Relaxed structures: I41md NbAs(001) on P-3m1 SrMg2N2(0001)

11 cells of NbAs(001) on 12 of SrMg2N2(0001), with [3-10] along [11-20]; the film is strained by +4.3% and −1.5% in the plane and −1.1% along its normal. The learned potential PET-MAD placed the film on the substrate, for up to three pairs of terminations. DFT then relaxed up to 6 Å on each side of the interface, with the rest of the substrate held and the rest of the film rigid, and the same atoms of each slab alone.

The interface (44 As, 72 Mg, 72 N, 44 Nb and 36 Sr atoms), relaxed in r2SCAN+rVV10:
268
Lattice="-10.808 0 0 3.6027 -12.48 0 0 0 43.2" pbc="T T F"
Mg -5.405 -11.439 6.91
Mg -1.802 -11.439 6.91
Mg 1.801 -11.439 6.91
Mg -7.206 -8.319 6.91
Mg -3.603 -8.319 6.91
Mg -0.001 -8.319 6.91
Mg -9.007 -5.199 6.91
Mg -5.405 -5.199 6.91
Mg -1.802 -5.199 6.91
Mg -7.206 -2.079 6.91
Mg -3.603 -2.079 6.91
Mg -0.001 -2.079 6.91
N -7.206 -10.401 7.494
N -3.603 -10.401 7.494
N 0 -10.401 7.494
N -5.404 -7.281 7.494
N -1.802 -7.281 7.494
N 1.801 -7.281 7.494
N -7.206 -4.161 7.494
N -3.603 -4.161 7.494
N 0 -4.161 7.494
N -9.007 -1.041 7.494
N -5.404 -1.041 7.494
N -1.802 -1.041 7.494
Sr -7.196 -12.474 9.264
Sr -3.594 -12.474 9.264
Sr 0.009 -12.474 9.264
Sr -5.395 -9.354 9.264
Sr -1.792 -9.354 9.264
Sr 1.81 -9.354 9.264
Sr -7.196 -6.234 9.264
Sr -3.594 -6.234 9.264
Sr 0.009 -6.234 9.264
Sr -8.998 -3.114 9.264
Sr -5.395 -3.114 9.264
Sr -1.792 -3.114 9.264
N -5.402 -11.44 11.054
N -1.799 -11.44 11.054
N 1.803 -11.44 11.054
N -7.203 -8.32 11.054
N -3.601 -8.32 11.054
N 0.002 -8.32 11.054
N -9.005 -5.2 11.054
N -5.402 -5.2 11.054
N -1.799 -5.2 11.054
N -7.203 -2.08 11.054
N -3.601 -2.08 11.054
N 0.002 -2.08 11.054
Mg -7.205 -10.4 11.604
Mg -3.603 -10.4 11.604
Mg 0 -10.4 11.604
Mg -5.404 -7.28 11.604
Mg -1.801 -7.28 11.604
Mg 1.801 -7.28 11.604
Mg -7.205 -4.16 11.604
Mg -3.603 -4.16 11.604
Mg 0 -4.16 11.604
Mg -9.007 -1.04 11.604
Mg -5.404 -1.04 11.604
Mg -1.801 -1.04 11.604
Mg -5.404 -11.44 13.258
Mg -1.801 -11.44 13.258
Mg 1.801 -11.44 13.258
Mg -7.205 -8.32 13.258
Mg -3.603 -8.32 13.258
Mg 0 -8.32 13.258
Mg -9.007 -5.2 13.258
Mg -5.404 -5.2 13.258
Mg -1.801 -5.2 13.258
Mg -7.205 -2.08 13.258
Mg -3.603 -2.08 13.258
Mg 0 -2.08 13.258
N -7.205 -10.4 13.819
N -3.603 -10.4 13.819
N 0 -10.4 13.819
N -5.404 -7.28 13.819
N -1.801 -7.28 13.819
N 1.801 -7.28 13.819
N -7.205 -4.16 13.819
N -3.603 -4.16 13.819
N 0 -4.16 13.819
N -9.007 -1.04 13.819
N -5.404 -1.04 13.819
N -1.801 -1.04 13.819
Sr -5.404 -9.36 15.598
Sr -1.801 -9.36 15.598
Sr 1.801 -9.36 15.598
Sr -7.205 -6.24 15.598
Sr -3.603 -6.24 15.598
Sr 0 -6.24 15.598
Sr -9.007 -3.12 15.598
Sr -5.404 -3.12 15.598
Sr -1.801 -3.12 15.598
Sr -7.205 0 15.598
Sr -3.603 0 15.598
Sr 0 0 15.598
N -5.404 -11.44 17.377
N -1.801 -11.44 17.377
N 1.801 -11.44 17.377
N -7.205 -8.32 17.377
N -3.603 -8.32 17.377
N 0 -8.32 17.377
N -9.007 -5.2 17.377
N -5.404 -5.2 17.377
N -1.801 -5.2 17.377
N -7.205 -2.08 17.377
N -3.603 -2.08 17.377
N 0 -2.08 17.377
Mg -7.205 -10.4 17.938
Mg -3.603 -10.4 17.938
Mg 0 -10.4 17.938
Mg -5.404 -7.28 17.938
Mg -1.801 -7.28 17.938
Mg 1.801 -7.28 17.938
Mg -7.205 -4.16 17.938
Mg -3.603 -4.16 17.938
Mg 0 -4.16 17.938
Mg -9.007 -1.04 17.938
Mg -5.404 -1.04 17.938
Mg -1.801 -1.04 17.938
Mg -3.577 -2.063 19.544
Mg -1.831 -11.451 19.601
Mg -5.411 -11.437 19.611
Mg 1.795 -11.409 19.587
Mg -7.225 -8.34 19.601
Mg -3.618 -8.34 19.614
Mg 0.007 -8.31 19.627
Mg -9.037 -5.169 19.637
Mg -5.372 -5.191 19.557
Mg -1.771 -5.219 19.629
Mg -7.233 -2.082 19.602
Mg 0.018 -2.085 19.601
N -7.229 -10.371 20.119
N -3.618 -10.41 20.125
N -9 -1.073 20.13
N -1.826 -1.051 20.084
N 0.001 -10.391 20.153
N -1.794 -7.273 20.158
N -5.447 -7.233 20.159
N 1.835 -7.235 20.247
N -7.164 -4.167 20.24
N 0.014 -4.158 20.207
N -3.631 -4.137 20.157
N -5.403 -1.101 20.157
Sr 3.502 -12.478 21.821
Sr -7.118 -6.154 21.792
Sr -5.284 -3.042 21.829
Sr -0.029 -12.402 21.867
Sr -1.845 -9.427 21.888
Sr -3.552 -6.302 21.886
Sr -1.76 -3.154 21.87
Sr -5.462 -9.39 21.973
Sr -7.293 -0.012 21.962
Sr 1.756 -9.358 22.11
Sr 0.04 -6.281 22.117
Sr -9.045 -3.034 22.137
N -5.526 -11.467 23.308
N -3.557 -8.388 23.305
N -1.869 -11.457 23.356
N 1.689 -11.443 23.398
N -1.804 -5.226 23.36
N -0.137 -2.044 23.413
N -0.026 -8.31 24.041
Mg -3.747 -10.494 24.22
Mg -1.966 -7.336 24.293
Mg -7.295 -10.823 24.437
Mg -0.133 -10.619 24.405
Mg -0.255 -3.906 24.446
Mg -9.501 -0.77 24.425
N -8.756 -4.647 24.486
N -4.683 -2.659 24.609
Mg -1.603 -0.786 24.592
Mg -4.786 -7.738 24.748
N -5.761 -5.761 24.703
N -6.75 -8.773 24.753
Mg -6.713 -3.605 24.799
N -7.535 -1.52 24.757
Mg -5.594 -0.447 24.783
Mg -7.637 -6.807 24.915
Mg -3.128 -4.611 24.857
Nb 0.368 -7.92 25.892
Nb -9.004 -4.687 26.432
Nb -4.38 -2.544 26.515
Nb -6.477 -9.197 26.629
Nb -7.808 -1.205 26.634
Nb -5.429 -5.735 26.654
Nb -3.097 -10.349 27.03
Nb -2.251 -6.942 27.031
Nb -1.243 -3.532 27.047
Nb 0.149 -11.502 27.108
Nb -0.257 -0.065 27.066
As 2.249 -10.243 27.637
As -7.666 -6.907 27.573
As -6.7 -3.547 27.568
As -9.882 -2.362 27.631
As -5.279 -11.426 27.654
As -1 -9.169 27.729
As -4.42 -8.084 27.666
As -0.108 -5.8 27.68
As -2.39 -1.319 27.695
As -5.655 -0.216 27.67
As -3.383 -4.678 27.766
Nb -6.022 -7.482 29.645
Nb 1.555 -6.36 29.648
Nb -8.274 -2.954 29.642
Nb -3.682 -12.029 29.68
Nb -6.981 -10.9 29.673
Nb 0.585 -9.797 29.689
Nb -2.717 -8.631 29.679
Nb -1.717 -5.245 29.707
Nb -5.046 -4.067 29.671
Nb -0.736 -1.842 29.686
Nb -4.025 -0.703 29.696
As 1.718 -12.05 30.629
As -1.56 -10.904 30.63
As -4.854 -9.757 30.617
As -8.12 -8.619 30.608
As -0.566 -7.507 30.622
As -3.893 -6.358 30.621
As -7.153 -5.224 30.606
As 0.422 -4.097 30.617
As -2.889 -2.969 30.628
As -6.165 -1.825 30.614
As -9.414 -0.689 30.611
Nb -5.332 -11.47 32.555
Nb 2.201 -10.335 32.555
Nb -1.074 -9.201 32.555
Nb -4.349 -8.066 32.555
Nb -7.625 -6.931 32.555
Nb -0.092 -5.797 32.555
Nb -3.367 -4.662 32.555
Nb -6.642 -3.528 32.555
Nb -9.917 -2.393 32.555
Nb -2.385 -1.259 32.555
Nb -5.66 -0.124 32.555
As 0.073 -11.47 33.523
As -3.203 -10.335 33.523
As -6.478 -9.201 33.523
As 1.055 -8.066 33.523
As -2.22 -6.932 33.523
As -5.495 -5.797 33.523
As -8.77 -4.663 33.523
As -1.237 -3.528 33.523
As -4.513 -2.394 33.523
As -7.788 -1.259 33.523
As -0.255 -0.125 33.523
Nb 1.71 -12.04 35.515
Nb -1.565 -10.906 35.515
Nb -4.84 -9.771 35.515
Nb -8.116 -8.637 35.515
Nb -0.583 -7.502 35.515
Nb -3.858 -6.368 35.515
Nb -7.133 -5.233 35.515
Nb 0.4 -4.099 35.515
Nb -2.875 -2.964 35.515
Nb -6.15 -1.829 35.515
Nb -9.426 -0.695 35.515
As -3.695 -12.041 36.432
As -6.971 -10.907 36.432
As 0.562 -9.772 36.432
As -2.713 -8.638 36.432
As -5.988 -7.503 36.432
As 1.545 -6.369 36.432
As -1.73 -5.234 36.432
As -5.005 -4.1 36.432
As -8.28 -2.965 36.432
As -0.748 -1.83 36.432
As -4.023 -0.696 36.432

The strained slab of I41md NbAs(001) alone (44 As and 44 Nb atoms), relaxed in r2SCAN+rVV10:
88
Lattice="-10.808 0 0 3.6027 -12.48 0 0 0 22.4" pbc="T T F"
As -1.015 -8.952 5.037
As -3.283 -4.686 5.064
As -4.477 -11.404 5.959
Nb -2.134 -6.795 6.104
Nb -4.463 -2.511 6.134
Nb 0.111 -11.059 6.347
Nb -7.915 -1.446 6.293
Nb -8.696 -4.74 6.437
Nb 0.767 -8.187 6.68
Nb -5.161 -5.492 6.655
As 0.669 -2.699 6.922
As -2.298 -0.94 6.932
As -5.582 -0.198 6.911
As 2.486 -10.289 7.015
Nb -2.356 -9.977 7.015
As -7.571 -7.007 7.028
As -4.137 -7.814 7.071
As -6.629 -3.475 7.061
As -0.141 -5.74 7.156
Nb -5.725 -9.729 7.429
Nb -2.526 -3.606 7.354
Nb -10.045 -0.095 7.367
Nb -3.831 -12.033 8.818
Nb 0.542 -9.784 8.937
Nb -5.015 -4.027 9.045
Nb -8.359 -2.894 8.968
Nb -4.032 -0.742 8.966
Nb -6.006 -7.404 9.133
Nb 1.564 -6.275 9.059
Nb -0.819 -1.804 9.054
Nb -2.758 -8.467 9.208
Nb -1.724 -5.292 9.273
Nb -7.14 -10.796 9.384
As -1.656 -10.848 9.902
As 1.556 -12.041 10.041
As -4.877 -9.731 10.027
As -0.523 -7.527 10.031
As -7.155 -5.132 10.04
As -2.896 -2.961 10.03
As -6.217 -1.758 9.987
As -9.477 -0.636 10.007
As -8.214 -8.506 10.054
As -3.952 -6.244 10.07
As 0.391 -4.038 10.057
Nb -5.393 -11.414 11.973
Nb 2.14 -10.279 11.973
Nb -1.136 -9.145 11.973
Nb -4.411 -8.01 11.973
Nb -7.686 -6.876 11.973
Nb -0.153 -5.741 11.973
Nb -3.428 -4.606 11.973
Nb -6.703 -3.472 11.973
Nb -9.979 -2.337 11.973
Nb -2.446 -1.203 11.973
Nb -5.721 -0.068 11.973
As 0.011 -11.414 12.94
As -3.264 -10.28 12.94
As -6.539 -9.145 12.94
As 0.994 -8.011 12.94
As -2.281 -6.876 12.94
As -5.556 -5.742 12.94
As -8.832 -4.607 12.94
As -1.299 -3.472 12.94
As -4.574 -2.338 12.94
As -7.849 -1.203 12.94
As -0.316 -0.069 12.94
Nb 1.649 -11.985 14.932
Nb -1.626 -10.85 14.932
Nb -4.902 -9.715 14.932
Nb -8.177 -8.581 14.932
Nb -0.644 -7.446 14.932
Nb -3.919 -6.312 14.932
Nb -7.194 -5.177 14.932
Nb 0.339 -4.043 14.932
Nb -2.937 -2.908 14.932
Nb -6.212 -1.774 14.932
Nb -9.487 -0.639 14.932
As -3.757 -11.986 15.85
As -7.032 -10.851 15.85
As 0.501 -9.716 15.85
As -2.774 -8.582 15.85
As -6.049 -7.447 15.85
As 1.484 -6.313 15.85
As -1.791 -5.178 15.85
As -5.067 -4.044 15.85
As -8.342 -2.909 15.85
As -0.809 -1.775 15.85
As -4.084 -0.64 15.85
